Relaxed structures from a DFT study of an adlayer of acac on Ir(211)

They can include metastable forms and reference structures, such as a clean host or a free molecule. Learned potentials proposed many of the starting structures, and made any amorphous part.

A slab (C15H21Ir72O6), relaxed in rev-vdW-DF2 with the first 36 atoms held:
114
Lattice="10.5678 0 0 -2.1136 10.3543 0 0 0 30" pbc="T T F"
Ir 9.511 0.863 6
Ir 7.397 2.589 6
Ir 5.284 4.314 6
Ir 3.17 6.04 6
Ir 1.057 7.766 6
Ir -1.057 9.492 6
Ir 3.523 0 6.788
Ir 1.409 1.726 6.788
Ir -0.705 3.451 6.788
Ir 7.75 5.177 6.788
Ir 5.636 6.903 6.788
Ir 3.523 8.629 6.788
Ir 5.988 0.863 7.575
Ir 3.875 2.589 7.575
Ir 1.761 4.314 7.575
Ir -0.352 6.04 7.575
Ir 8.102 7.766 7.575
Ir 5.988 9.492 7.575
Ir 0 0 8.363
Ir 8.454 1.726 8.363
Ir 6.341 3.451 8.363
Ir 4.227 5.177 8.363
Ir 2.114 6.903 8.363
Ir 0 8.629 8.363
Ir 2.466 0.863 9.151
Ir 0.352 2.589 9.151
Ir 8.806 4.314 9.151
Ir 6.693 6.04 9.151
Ir 4.579 7.766 9.151
Ir 2.466 9.492 9.151
Ir 7.045 0 9.938
Ir 4.932 1.726 9.938
Ir 2.818 3.451 9.938
Ir 0.705 5.177 9.938
Ir -1.409 6.903 9.938
Ir 7.045 8.629 9.938
Ir 9.499 0.841 10.709
Ir 7.381 2.564 10.714
Ir 5.271 4.291 10.71
Ir 3.156 6.021 10.714
Ir 1.048 7.746 10.715
Ir -1.066 9.47 10.709
Ir 1.405 1.715 11.442
Ir 9.839 3.432 11.475
Ir 7.746 5.148 11.478
Ir 5.617 6.887 11.479
Ir 3.525 8.603 11.487
Ir 1.404 10.332 11.457
Ir 5.982 0.884 12.331
Ir 3.882 2.599 12.294
Ir 1.762 4.341 12.306
Ir -0.354 6.046 12.278
Ir 8.112 7.781 12.297
Ir 5.988 9.504 12.276
Ir 0.023 0.012 13.111
Ir 8.466 1.726 13.095
Ir 6.34 3.453 13.109
Ir 4.239 5.186 13.101
Ir 2.118 6.919 13.115
Ir 0.016 8.643 13.128
Ir 0.374 2.539 13.747
Ir 2.452 0.838 13.76
Ir 8.79 4.293 13.827
Ir 6.704 6.005 13.752
Ir 4.572 7.751 13.847
Ir 2.47 9.483 13.778
Ir 2.762 3.4 14.533
Ir 9.138 6.878 14.532
Ir 7.031 8.589 14.543
Ir 4.893 1.697 14.629
Ir 0.658 5.117 14.568
Ir 4.918 10.333 14.557
O 8.576 3.795 15.911
O 4.401 7.365 16.014
H 5.457 4.796 16.218
O 7.765 0.03 16.422
H 10.324 0.824 16.432
C 6.758 9.602 16.441
C 4.407 2.973 16.522
O 3.193 3.576 16.468
C 0.162 6.08 16.505
O -1.016 6.754 16.5
H 1.433 7.79 16.506
C 0.172 4.61 16.572
C 6.624 8.132 16.558
C 4.44 1.55 16.748
H 6.513 3.418 16.664
H 3.446 1.08 16.768
C 5.544 3.889 16.838
C 9.477 3.89 16.776
C 5.331 7.504 16.842
H 2.253 6.284 16.999
H -1.714 9.598 16.969
C 7.984 10.269 17.01
H 1.015 4.201 17.141
C 1.318 6.854 17.071
H 7.453 7.673 17.112
H 3.022 9.238 17.164
C 5.361 0.938 17.753
H 5.478 4.161 17.907
H 9.9 0.201 18.059
H 8.364 2.59 18.09
C 9.216 3.281 18.119
H 1.109 7.105 18.127
C 2.942 9.85 18.075
C 5.124 7.009 18.244
O 6.231 1.558 18.353
H 4.157 6.505 18.355
H 1.906 9.756 18.438
H -0.447 2.778 18.489
H 5.939 6.32 18.509
H 8.996 4.099 18.828
H 3.635 9.49 18.843
H 5.192 7.861 18.939

A slab (C15H21Ir72O6), relaxed in rev-vdW-DF2 with the first 36 atoms held:
114
Lattice="10.5678 0 0 -2.1136 10.3543 0 0 0 30" pbc="T T F"
Ir 9.511 0.863 6
Ir 7.397 2.589 6
Ir 5.284 4.314 6
Ir 3.17 6.04 6
Ir 1.057 7.766 6
Ir -1.057 9.492 6
Ir 3.523 0 6.788
Ir 1.409 1.726 6.788
Ir -0.705 3.451 6.788
Ir 7.75 5.177 6.788
Ir 5.636 6.903 6.788
Ir 3.523 8.629 6.788
Ir 5.988 0.863 7.575
Ir 3.875 2.589 7.575
Ir 1.761 4.314 7.575
Ir -0.352 6.04 7.575
Ir 8.102 7.766 7.575
Ir 5.988 9.492 7.575
Ir 0 0 8.363
Ir 8.454 1.726 8.363
Ir 6.341 3.451 8.363
Ir 4.227 5.177 8.363
Ir 2.114 6.903 8.363
Ir 0 8.629 8.363
Ir 2.466 0.863 9.151
Ir 0.352 2.589 9.151
Ir 8.806 4.314 9.151
Ir 6.693 6.04 9.151
Ir 4.579 7.766 9.151
Ir 2.466 9.492 9.151
Ir 7.045 0 9.938
Ir 4.932 1.726 9.938
Ir 2.818 3.451 9.938
Ir 0.705 5.177 9.938
Ir -1.409 6.903 9.938
Ir 7.045 8.629 9.938
Ir 9.496 0.842 10.704
Ir 7.379 2.564 10.709
Ir 5.263 4.294 10.713
Ir 3.152 6.013 10.718
Ir 1.044 7.744 10.711
Ir -1.076 9.468 10.703
Ir 1.398 1.714 11.447
Ir 7.734 5.164 11.447
Ir 5.63 6.888 11.45
Ir 3.519 8.613 11.45
Ir 9.851 3.43 11.459
Ir 1.396 10.333 11.461
Ir 6 0.871 12.319
Ir 3.879 2.602 12.295
Ir 1.758 4.332 12.319
Ir -0.336 6.051 12.28
Ir 8.102 7.772 12.33
Ir 5.99 9.497 12.279
Ir 0.01 0.011 13.096
Ir 8.452 1.733 13.089
Ir 6.341 3.462 13.118
Ir 4.226 5.188 13.136
Ir 2.119 6.929 13.129
Ir -0.007 8.629 13.075
Ir 8.777 4.3 13.73
Ir 2.436 0.847 13.766
Ir 0.347 2.553 13.763
Ir 6.677 6.024 13.754
Ir 4.563 7.738 13.754
Ir 2.48 9.482 13.755
Ir 4.873 1.671 14.531
Ir 2.768 3.38 14.576
Ir 0.648 5.106 14.593
Ir 9.073 6.84 14.617
Ir 7.049 8.65 14.576
Ir 4.894 10.329 14.623
O 8.444 0.738 15.949
O -0.29 8.004 15.981
H 6.069 3.532 16.11
H 0.472 0.992 16.155
C 7.183 10.094 16.215
O 8.915 5.752 16.373
O 4.571 1.457 16.579
C -0.465 5.145 16.551
C 0.761 5.944 16.576
C 0.648 7.384 16.564
O 4.391 9.485 16.557
C 3.279 3.482 16.68
H 6.348 5.215 16.661
C 6.652 8.775 16.678
C 0.041 0.203 16.793
H 9.291 3.172 16.816
C 5.779 4.294 16.846
C 4.303 4.593 16.858
H -1.356 9.732 16.876
H 1.644 9.24 16.966
H 1.634 5.569 17.112
O 3.902 5.722 17.139
C 3.713 2.172 17.17
H 2.384 3.798 17.23
H 2.642 7.755 17.154
C 5.303 8.869 17.176
C -0.571 3.853 17.317
C 1.65 8.197 17.308
H 7.342 8.17 17.275
H 0.4 3.35 17.402
H 10.407 0.63 17.794
H 6.055 3.914 17.848
H 2.076 1.396 18.292
H 9.611 4.069 18.33
C 3.141 1.638 18.45
H 4.833 7.247 18.446
H 1.432 8.152 18.39
C 4.991 8.335 18.541
H 3.669 0.728 18.759
H 4.078 8.796 18.935
H 3.184 2.397 19.245
H 5.833 8.505 19.227

A slab (C15H21Ir72O6), relaxed in rev-vdW-DF2 with the first 36 atoms held:
114
Lattice="10.5678 0 0 -2.1136 10.3543 0 0 0 30" pbc="T T F"
Ir 9.511 0.863 6
Ir 7.397 2.589 6
Ir 5.284 4.314 6
Ir 3.17 6.04 6
Ir 1.057 7.766 6
Ir -1.057 9.492 6
Ir 3.523 0 6.788
Ir 1.409 1.726 6.788
Ir -0.705 3.451 6.788
Ir 7.75 5.177 6.788
Ir 5.636 6.903 6.788
Ir 3.523 8.629 6.788
Ir 5.988 0.863 7.575
Ir 3.875 2.589 7.575
Ir 1.761 4.314 7.575
Ir -0.352 6.04 7.575
Ir 8.102 7.766 7.575
Ir 5.988 9.492 7.575
Ir 0 0 8.363
Ir 8.454 1.726 8.363
Ir 6.341 3.451 8.363
Ir 4.227 5.177 8.363
Ir 2.114 6.903 8.363
Ir 0 8.629 8.363
Ir 2.466 0.863 9.151
Ir 0.352 2.589 9.151
Ir 8.806 4.314 9.151
Ir 6.693 6.04 9.151
Ir 4.579 7.766 9.151
Ir 2.466 9.492 9.151
Ir 7.045 0 9.938
Ir 4.932 1.726 9.938
Ir 2.818 3.451 9.938
Ir 0.705 5.177 9.938
Ir -1.409 6.903 9.938
Ir 7.045 8.629 9.938
Ir 9.496 0.842 10.704
Ir 7.379 2.564 10.709
Ir 5.263 4.294 10.713
Ir 3.152 6.013 10.718
Ir 1.044 7.744 10.711
Ir -1.076 9.468 10.703
Ir 1.398 1.714 11.447
Ir 7.734 5.164 11.447
Ir 5.63 6.888 11.45
Ir 3.519 8.613 11.45
Ir 9.851 3.43 11.459
Ir 1.396 10.333 11.461
Ir 6 0.871 12.319
Ir 3.879 2.602 12.295
Ir 1.758 4.332 12.319
Ir -0.336 6.051 12.28
Ir 8.102 7.772 12.33
Ir 5.99 9.497 12.278
Ir 0.01 0.012 13.096
Ir 8.452 1.733 13.09
Ir 6.34 3.462 13.118
Ir 4.226 5.188 13.136
Ir 2.119 6.929 13.129
Ir -0.007 8.629 13.075
Ir 8.777 4.3 13.73
Ir 2.436 0.847 13.766
Ir 0.346 2.553 13.763
Ir 6.677 6.024 13.754
Ir 4.563 7.737 13.754
Ir 2.48 9.482 13.755
Ir 4.873 1.671 14.53
Ir 2.768 3.381 14.576
Ir 0.648 5.106 14.593
Ir 9.073 6.84 14.617
Ir 7.049 8.65 14.575
Ir 4.894 10.329 14.623
O 8.443 0.738 15.95
O -0.291 8.005 15.979
H 6.067 3.528 16.115
H 0.47 0.992 16.156
C 7.183 10.094 16.215
O 8.915 5.753 16.373
O 4.572 1.457 16.578
C -0.465 5.147 16.551
H 6.344 5.217 16.65
C 0.761 5.945 16.576
C 0.648 7.386 16.562
O 4.391 9.483 16.557
C 3.277 3.481 16.68
C 6.652 8.774 16.677
C 0.04 0.203 16.793
H 9.291 3.174 16.818
C 5.777 4.296 16.845
C 4.301 4.593 16.859
H -1.357 9.732 16.875
H 1.655 9.238 16.951
H 1.634 5.571 17.112
O 3.898 5.721 17.141
C 3.713 2.171 17.17
H 2.382 3.796 17.23
H 2.638 7.748 17.174
C 5.303 8.867 17.176
C -0.571 3.855 17.318
C 1.649 8.2 17.307
H 7.342 8.169 17.275
H 0.4 3.352 17.404
H 10.406 0.629 17.794
H 6.056 3.927 17.85
H 2.082 1.372 18.283
H 9.611 4.072 18.331
C 3.141 1.634 18.448
H 4.835 7.245 18.446
H 1.413 8.175 18.387
C 4.992 8.333 18.541
H 3.683 0.736 18.766
H 4.078 8.793 18.936
H 3.163 2.398 19.241
H 5.834 8.504 19.226

A slab (C20H28Ir72O8), relaxed in rev-vdW-DF2 with the first 36 atoms held:
128
Lattice="10.5678 0 0 -2.1136 10.3543 0 0 0 30" pbc="T T F"
Ir 9.511 0.863 6
Ir 7.397 2.589 6
Ir 5.284 4.314 6
Ir 3.17 6.04 6
Ir 1.057 7.766 6
Ir -1.057 9.492 6
Ir 3.523 0 6.788
Ir 1.409 1.726 6.788
Ir -0.705 3.451 6.788
Ir 7.75 5.177 6.788
Ir 5.636 6.903 6.788
Ir 3.523 8.629 6.788
Ir 5.988 0.863 7.575
Ir 3.875 2.589 7.575
Ir 1.761 4.314 7.575
Ir -0.352 6.04 7.575
Ir 8.102 7.766 7.575
Ir 5.988 9.492 7.575
Ir 0 0 8.363
Ir 8.454 1.726 8.363
Ir 6.341 3.451 8.363
Ir 4.227 5.177 8.363
Ir 2.114 6.903 8.363
Ir 0 8.629 8.363
Ir 2.466 0.863 9.151
Ir 0.352 2.589 9.151
Ir 8.806 4.314 9.151
Ir 6.693 6.04 9.151
Ir 4.579 7.766 9.151
Ir 2.466 9.492 9.151
Ir 7.045 0 9.938
Ir 4.932 1.726 9.938
Ir 2.818 3.451 9.938
Ir 0.705 5.177 9.938
Ir -1.409 6.903 9.938
Ir 7.045 8.629 9.938
Ir 9.499 0.857 10.687
Ir 7.383 2.573 10.698
Ir 5.274 4.299 10.696
Ir 3.158 6.034 10.687
Ir 1.042 7.75 10.698
Ir -1.067 9.476 10.696
Ir 1.388 1.697 11.485
Ir 9.843 3.439 11.489
Ir 7.736 5.166 11.524
Ir 5.615 6.874 11.485
Ir 3.503 8.616 11.489
Ir 1.395 10.343 11.524
Ir 5.98 0.857 12.293
Ir 3.869 2.588 12.274
Ir 1.752 4.32 12.319
Ir -0.361 6.034 12.293
Ir 8.096 7.766 12.274
Ir 5.979 9.497 12.319
Ir 4.202 5.159 13.038
Ir 8.43 10.337 13.038
Ir 8.457 1.733 13.053
Ir 6.349 3.459 13.074
Ir 2.117 6.91 13.053
Ir 0.008 8.636 13.074
Ir 2.422 0.847 13.839
Ir 0.365 2.601 13.823
Ir 8.809 4.284 13.848
Ir 6.649 6.024 13.839
Ir 4.592 7.778 13.824
Ir 2.468 9.462 13.848
Ir 7.085 0.08 14.562
Ir 4.927 1.727 14.569
Ir 2.858 3.483 14.558
Ir 0.745 5.257 14.562
Ir 9.155 6.904 14.569
Ir 7.086 8.661 14.559
H 9.477 1.297 15.459
H 3.137 6.474 15.46
O 1.724 0.466 15.833
C -0.2 1.906 15.758
O 5.951 5.644 15.832
C 4.027 7.084 15.759
O 8.897 3.75 16.105
O 2.554 8.927 16.106
H 5.908 3.641 16.186
H -0.435 8.818 16.188
C 5.686 2.572 16.301
C -0.657 7.748 16.302
C 0.72 0.95 16.411
C 4.948 6.129 16.412
O 7.306 0.808 16.542
C 9.894 3.077 16.5
O 3.303 3.162 16.518
O 0.965 5.986 16.542
C 3.551 8.255 16.501
O 7.527 8.335 16.518
C 4.283 2.214 16.611
C 8.509 7.387 16.611
C 6.761 1.853 16.994
C 0.42 7.029 16.995
H 7.369 5.749 17.445
H 3.136 0.585 17.453
C 3.998 1.21 17.698
H 1.118 3.33 17.658
C 8.225 6.381 17.696
H 5.343 8.513 17.659
C 0.421 0.42 17.79
C 0.03 3.465 17.776
C 4.653 5.6 17.791
C 4.255 8.644 17.777
H 4.85 0.546 17.867
H 4.974 4.556 17.866
H 9.08 5.724 17.873
H -1.374 9.729 17.864
H 9.915 0.482 18.008
H -0.174 4.501 18.047
H 3.579 5.661 18.012
H 4.047 9.679 18.049
C 7.196 2.359 18.339
H 7.504 3.413 18.257
C 0.854 7.535 18.339
H 1.157 8.591 18.258
H 0.982 1.003 18.537
H 5.215 6.186 18.537
H 3.786 1.765 18.632
H -0.315 2.82 18.599
H 8.001 6.936 18.629
H 3.912 7.998 18.6
H 8.022 1.757 18.74
H 1.683 6.937 18.738
H 6.345 2.319 19.041
H 0.004 7.491 19.042

A slab (C25H35Ir72O10), relaxed in rev-vdW-DF2 with the first 36 atoms held:
142
Lattice="10.5678 0 0 -2.1136 10.3543 0 0 0 30" pbc="T T F"
Ir 9.511 0.863 6
Ir 7.397 2.589 6
Ir 5.284 4.314 6
Ir 3.17 6.04 6
Ir 1.057 7.766 6
Ir -1.057 9.492 6
Ir 3.523 0 6.788
Ir 1.409 1.726 6.788
Ir -0.705 3.451 6.788
Ir 7.75 5.177 6.788
Ir 5.636 6.903 6.788
Ir 3.523 8.629 6.788
Ir 5.988 0.863 7.575
Ir 3.875 2.589 7.575
Ir 1.761 4.314 7.575
Ir -0.352 6.04 7.575
Ir 8.102 7.766 7.575
Ir 5.988 9.492 7.575
Ir 0 0 8.363
Ir 8.454 1.726 8.363
Ir 6.341 3.451 8.363
Ir 4.227 5.177 8.363
Ir 2.114 6.903 8.363
Ir 0 8.629 8.363
Ir 2.466 0.863 9.151
Ir 0.352 2.589 9.151
Ir 8.806 4.314 9.151
Ir 6.693 6.04 9.151
Ir 4.579 7.766 9.151
Ir 2.466 9.492 9.151
Ir 7.045 0 9.938
Ir 4.932 1.726 9.938
Ir 2.818 3.451 9.938
Ir 0.705 5.177 9.938
Ir -1.409 6.903 9.938
Ir 7.045 8.629 9.938
Ir 9.502 0.847 10.7
Ir 7.382 2.574 10.692
Ir 5.269 4.3 10.695
Ir 3.157 6.031 10.701
Ir 1.04 7.756 10.726
Ir -1.055 9.473 10.72
Ir 1.395 1.7 11.484
Ir 9.85 3.425 11.472
Ir 7.738 5.155 11.453
Ir 5.617 6.88 11.473
Ir 3.518 8.605 11.502
Ir 1.396 10.324 11.514
Ir 5.997 0.878 12.327
Ir 3.874 2.587 12.317
Ir 1.751 4.305 12.287
Ir -0.344 6.059 12.288
Ir 8.102 7.76 12.259
Ir 5.977 9.493 12.317
Ir 4.22 5.171 13.049
Ir 8.449 1.733 13.071
Ir 6.354 3.459 13.077
Ir 2.107 6.888 13.085
Ir 8.445 10.34 13.072
Ir 0.034 8.643 13.292
Ir 8.773 4.306 13.736
Ir 2.471 0.906 13.817
Ir 0.322 2.572 13.796
Ir 6.653 5.991 13.784
Ir 4.603 7.731 13.825
Ir 2.53 9.536 13.806
Ir 2.817 3.514 14.539
Ir 7.101 8.66 14.522
Ir 7.088 0.024 14.603
Ir 4.97 1.809 14.605
Ir 0.623 5.095 14.557
Ir 8.999 6.73 14.687
C -0.026 8.47 15.427
O 2.301 8.897 15.736
O 1.938 0.493 15.776
O -0.193 2.152 15.807
O 4.397 7.077 15.844
C 6.461 5.799 15.857
H -0.668 7.643 15.964
C 1.307 8.19 16.055
H 6.623 4.753 16.166
C -0.404 9.696 16.214
C 5.181 6.292 16.423
C 7.621 6.697 16.366
O 7.189 8.029 16.423
O 5.49 2.364 16.485
O 7.492 0.147 16.587
O 2.74 3.773 16.58
C 0.414 4.385 16.553
C -0.241 3.039 16.684
H 2.284 6.613 17.017
C 1.742 4.194 17.223
H -0.173 5.054 17.193
C 1.469 7.316 17.231
H 3.224 1.412 17.292
H 0.551 6.78 17.474
H 3.208 9.546 17.521
H -1.769 8.94 17.633
C -0.861 9.558 17.619
H 8.738 2.114 17.734
C 5.121 2.18 17.736
H 4.511 4.792 17.724
H 8.354 5.184 17.726
C 8.2 6.27 17.707
C 4.817 5.848 17.802
C 5.246 9.932 17.765
H 9.149 6.772 17.938
H 7.316 10.324 17.947
C 9.646 2.682 17.966
H 1.085 0.186 18.07
C 3.915 1.627 18.108
H 1.788 7.917 18.115
H 6.805 3.418 18.154
H 4.003 6.453 18.217
H -0.092 9.056 18.23
C 4.035 9.453 18.221
H 5.686 5.88 18.471
H 7.506 6.534 18.525
H -0.246 2.035 18.554
H 9.413 3.562 18.577
C 6.51 9.962 18.583
C 6.148 2.729 18.698
C 1.856 4.39 18.702
H 6.774 8.961 18.944
H 2.898 4.467 19.025
H 1.289 5.268 19.04
H 6.769 1.912 19.099
H 1.439 3.494 19.197
C 3.35 1.486 19.427
H 8.535 0.268 19.459
H 5.695 3.255 19.547
C 3.678 8.917 19.506
O 2.108 1.399 19.567
O 2.489 8.587 19.735
H 5.477 8.021 20.353
H 5.219 1.089 20.517
C 4.669 8.711 20.641
C 4.193 1.434 20.687
H 5.147 9.651 20.95
H 4.231 2.434 21.153
H 3.693 0.759 21.392
H 4.122 8.29 21.492

A slab (C25H35Ir72O10), relaxed in rev-vdW-DF2 with the first 36 atoms held:
142
Lattice="10.5678 0 0 -2.1136 10.3543 0 0 0 30" pbc="T T F"
Ir 9.511 0.863 6
Ir 7.397 2.589 6
Ir 5.284 4.314 6
Ir 3.17 6.04 6
Ir 1.057 7.766 6
Ir -1.057 9.492 6
Ir 3.523 0 6.788
Ir 1.409 1.726 6.788
Ir -0.705 3.451 6.788
Ir 7.75 5.177 6.788
Ir 5.636 6.903 6.788
Ir 3.523 8.629 6.788
Ir 5.988 0.863 7.575
Ir 3.875 2.589 7.575
Ir 1.761 4.314 7.575
Ir -0.352 6.04 7.575
Ir 8.102 7.766 7.575
Ir 5.988 9.492 7.575
Ir 0 0 8.363
Ir 8.454 1.726 8.363
Ir 6.341 3.451 8.363
Ir 4.227 5.177 8.363
Ir 2.114 6.903 8.363
Ir 0 8.629 8.363
Ir 2.466 0.863 9.151
Ir 0.352 2.589 9.151
Ir 8.806 4.314 9.151
Ir 6.693 6.04 9.151
Ir 4.579 7.766 9.151
Ir 2.466 9.492 9.151
Ir 7.045 0 9.938
Ir 4.932 1.726 9.938
Ir 2.818 3.451 9.938
Ir 0.705 5.177 9.938
Ir -1.409 6.903 9.938
Ir 7.045 8.629 9.938
Ir 9.505 0.85 10.698
Ir 7.386 2.574 10.697
Ir 5.271 4.302 10.692
Ir 3.157 6.032 10.7
Ir 1.038 7.755 10.729
Ir -1.056 9.471 10.717
Ir 1.398 1.702 11.481
Ir 9.853 3.43 11.473
Ir 7.737 5.155 11.455
Ir 5.62 6.881 11.475
Ir 3.514 8.604 11.505
Ir 1.396 10.316 11.516
Ir 5.988 0.876 12.324
Ir 3.883 2.593 12.305
Ir 1.748 4.311 12.29
Ir -0.354 6.065 12.298
Ir 8.101 7.759 12.261
Ir 5.974 9.495 12.303
Ir 8.443 1.72 13.084
Ir 6.353 3.459 13.078
Ir 4.22 5.172 13.051
Ir 2.098 6.882 13.091
Ir 8.451 10.338 13.069
Ir 0.019 8.637 13.313
Ir 8.772 4.313 13.735
Ir 2.493 0.902 13.797
Ir 0.334 2.554 13.771
Ir 6.652 5.996 13.8
Ir 4.595 7.729 13.816
Ir 2.509 9.511 13.822
Ir 2.811 3.497 14.526
Ir 7.095 8.68 14.506
Ir 7.101 0.026 14.581
Ir 4.98 1.817 14.599
Ir 0.637 5.112 14.578
Ir 8.982 6.736 14.729
C -0.087 8.505 15.46
O 2.061 0.532 15.761
O 0.015 2.109 15.835
O 4.336 7.082 15.818
O 2.264 8.833 15.757
C 6.423 5.849 15.882
H -0.769 7.724 16.013
C 1.235 8.211 16.115
H 6.577 4.808 16.201
C -0.428 9.777 16.205
H 8.115 2.474 16.281
C -0.43 3.208 16.298
C 5.107 6.289 16.404
C 7.557 6.771 16.418
O 7.13 8.101 16.395
O 5.432 2.433 16.496
O 4.647 10.043 16.515
O 2.668 3.455 16.582
H 8.298 4.24 16.558
C 0.447 4.36 16.613
C 8.721 3.254 16.758
H 9.17 0.406 16.995
C 1.705 3.922 17.242
H 2.136 6.681 17.246
H 3.949 0.465 17.259
H -0.103 5.046 17.267
C 1.338 7.421 17.373
H 4.413 4.69 17.564
H 0.399 6.923 17.63
C -0.942 9.754 17.589
C 5.222 2.051 17.738
C 4.677 5.748 17.726
H -1.746 9.022 17.704
C 5.256 9.827 17.659
C 8.044 6.486 17.842
C 8.656 0.167 17.936
H 0.817 0.401 17.857
H 8.723 3.1 17.852
C 4.398 1.004 18.094
H 8.145 5.419 18.065
H 3.823 6.297 18.129
H 9.005 6.971 18.053
H 6.565 3.65 18.196
H 1.606 8.116 18.194
H 3.654 8.618 18.272
H -0.107 9.51 18.284
H 5.504 5.775 18.447
H 8.451 1.101 18.484
H 7.319 6.924 18.551
C 4.608 9.036 18.588
H 7.156 9.918 18.608
C 6.013 2.873 18.73
C 1.817 3.933 18.737
H 2.776 3.507 19.057
H 1.706 4.958 19.128
H 0.996 3.34 19.173
H 6.726 2.243 19.281
C 4.175 0.424 19.391
H 5.368 3.357 19.476
O 1.417 9.705 19.501
C 5.05 8.765 19.939
H 4.317 6.807 20.496
O 6.094 9.201 20.454
H 3.073 8.081 20.574
C 4.685 1.024 20.688
H 5.783 0.966 20.749
H 4.401 2.079 20.809
C 4.135 7.862 20.762
H 4.26 0.442 21.514
H 4.366 7.987 21.826

A slab (C25H35Ir72O10), relaxed in rev-vdW-DF2 with the first 36 atoms held:
142
Lattice="10.5678 0 0 -2.1136 10.3543 0 0 0 30" pbc="T T F"
Ir 9.511 0.863 6
Ir 7.397 2.589 6
Ir 5.284 4.314 6
Ir 3.17 6.04 6
Ir 1.057 7.766 6
Ir -1.057 9.492 6
Ir 3.523 0 6.788
Ir 1.409 1.726 6.788
Ir -0.705 3.451 6.788
Ir 7.75 5.177 6.788
Ir 5.636 6.903 6.788
Ir 3.523 8.629 6.788
Ir 5.988 0.863 7.575
Ir 3.875 2.589 7.575
Ir 1.761 4.314 7.575
Ir -0.352 6.04 7.575
Ir 8.102 7.766 7.575
Ir 5.988 9.492 7.575
Ir 0 0 8.363
Ir 8.454 1.726 8.363
Ir 6.341 3.451 8.363
Ir 4.227 5.177 8.363
Ir 2.114 6.903 8.363
Ir 0 8.629 8.363
Ir 2.466 0.863 9.151
Ir 0.352 2.589 9.151
Ir 8.806 4.314 9.151
Ir 6.693 6.04 9.151
Ir 4.579 7.766 9.151
Ir 2.466 9.492 9.151
Ir 7.045 0 9.938
Ir 4.932 1.726 9.938
Ir 2.818 3.451 9.938
Ir 0.705 5.177 9.938
Ir -1.409 6.903 9.938
Ir 7.045 8.629 9.938
Ir 9.503 0.847 10.701
Ir 7.383 2.574 10.692
Ir 5.269 4.301 10.693
Ir 3.156 6.032 10.701
Ir 1.039 7.756 10.727
Ir -1.055 9.473 10.722
Ir 1.394 1.699 11.486
Ir 9.85 3.425 11.473
Ir 7.739 5.156 11.453
Ir 5.618 6.882 11.472
Ir 3.516 8.607 11.504
Ir 1.395 10.324 11.514
Ir 6 0.882 12.321
Ir 3.87 2.587 12.309
Ir 1.749 4.304 12.285
Ir -0.342 6.058 12.29
Ir 8.104 7.759 12.261
Ir 5.979 9.494 12.321
Ir 4.221 5.173 13.045
Ir 8.449 1.729 13.076
Ir 6.355 3.46 13.072
Ir 2.106 6.889 13.089
Ir 8.447 10.339 13.076
Ir 0.038 8.643 13.301
Ir 8.773 4.303 13.737
Ir 2.471 0.907 13.82
Ir 0.321 2.571 13.803
Ir 6.649 5.991 13.784
Ir 4.601 7.731 13.821
Ir 2.533 9.544 13.807
Ir 2.825 3.518 14.532
Ir 7.103 8.655 14.526
Ir 7.09 0.025 14.602
Ir 4.967 1.821 14.593
Ir 0.625 5.087 14.56
Ir 9 6.725 14.681
C 0 8.469 15.44
O 1.944 0.491 15.789
O -0.179 2.165 15.825
O 4.382 7.09 15.832
O 2.321 8.956 15.764
C 6.441 5.804 15.857
H -0.625 7.628 15.964
C 1.339 8.227 16.065
H 6.57 4.752 16.161
C -0.391 9.692 16.226
O 5.515 2.429 16.442
C 5.181 6.34 16.438
C 7.624 6.671 16.358
O 7.216 8.01 16.421
O 7.236 0.13 16.603
O 2.81 3.808 16.562
C 0.474 4.388 16.568
C -0.178 3.039 16.717
H 2.127 6.453 16.81
C 1.813 4.205 17.223
H -0.102 5.063 17.215
C 1.542 7.297 17.204
H 3.29 1.446 17.303
H 8.431 5.137 17.637
H 0.605 6.927 17.629
H -1.82 8.985 17.604
C -0.872 9.542 17.622
C 5.189 2.243 17.7
C 8.21 6.21 17.684
H 8.868 2.079 17.845
C 5.146 9.885 17.773
H 7.22 10.305 17.792
C 4.891 6.074 17.878
H 9.126 6.757 17.948
H 3.055 9.663 17.885
C 9.775 2.665 18.029
H 6.971 3.355 18.048
H 2.157 7.785 17.969
H 1.135 0.162 18.11
C 3.991 1.69 18.104
H 3.844 6.277 18.111
H 5.164 5.048 18.152
H -0.156 8.954 18.219
C 3.991 9.452 18.397
H 7.493 6.375 18.508
H 5.488 6.77 18.494
C 6.476 9.88 18.467
H -0.082 2.026 18.584
C 6.264 2.752 18.629
H 9.553 3.539 18.653
C 1.955 4.387 18.701
H 6.762 8.864 18.761
H 3.007 4.466 18.994
H 6.812 1.904 19.069
H 1.389 5.259 19.057
H 1.549 3.493 19.206
H 8.543 0.102 19.405
C 3.446 1.568 19.43
H 5.869 3.353 19.457
O 2.216 1.368 19.581
C 3.95 8.834 19.704
H 1.763 9.162 19.831
H 2.344 7.544 20.348
O 4.946 8.435 20.334
C 2.576 8.623 20.337
H 5.284 1.245 20.594
C 4.285 1.689 20.689
H 4.412 2.751 20.96
H 2.622 8.941 21.388
H 3.737 1.206 21.507
